Relaxed structures from a DFT study of the gas-phase ligand exchange AlH(CH3)2 + SiH2Cl2 → AlH(CH3)Cl + SiH2ClCH3

They can include metastable forms and fragments. Learned potentials proposed many of the starting structures.

A free molecule (1 C, 1 Cl, 5 H and 1 Si atoms, singlet), relaxed in ωB97X-D3(BJ):
8
pbc="F F F"
C 0.327 -0.73 -0.615
H 1.426 -0.751 -0.575
H -0.05 -1.737 -0.373
H 0.021 -0.481 -1.642
Si -0.348 0.513 0.588
H 0.077 0.217 1.977
H -1.828 0.584 0.528
Cl 0.375 2.384 0.112

The products' complex (1 Al, 2 C, 2 Cl, 9 H and 1 Si atoms, singlet), relaxed in ωB97X-D3(BJ):
15
pbc="F F F"
Al -1.003 0.879 -0.65
C -2.567 0.501 -1.737
H -3.184 1.407 -1.86
H -2.292 0.155 -2.748
H -3.206 -0.269 -1.274
C 2.25 0.157 1.096
H 2.967 0.104 1.932
H 2.814 0.262 0.157
H 1.615 1.044 1.233
H 0.263 1.685 -1.155
Cl 0.008 -1.4 -0.644
Si 1.241 -1.388 1.083
H 0.334 -1.566 2.229
H 2.062 -2.603 0.872
Cl -1.304 1.03 1.466
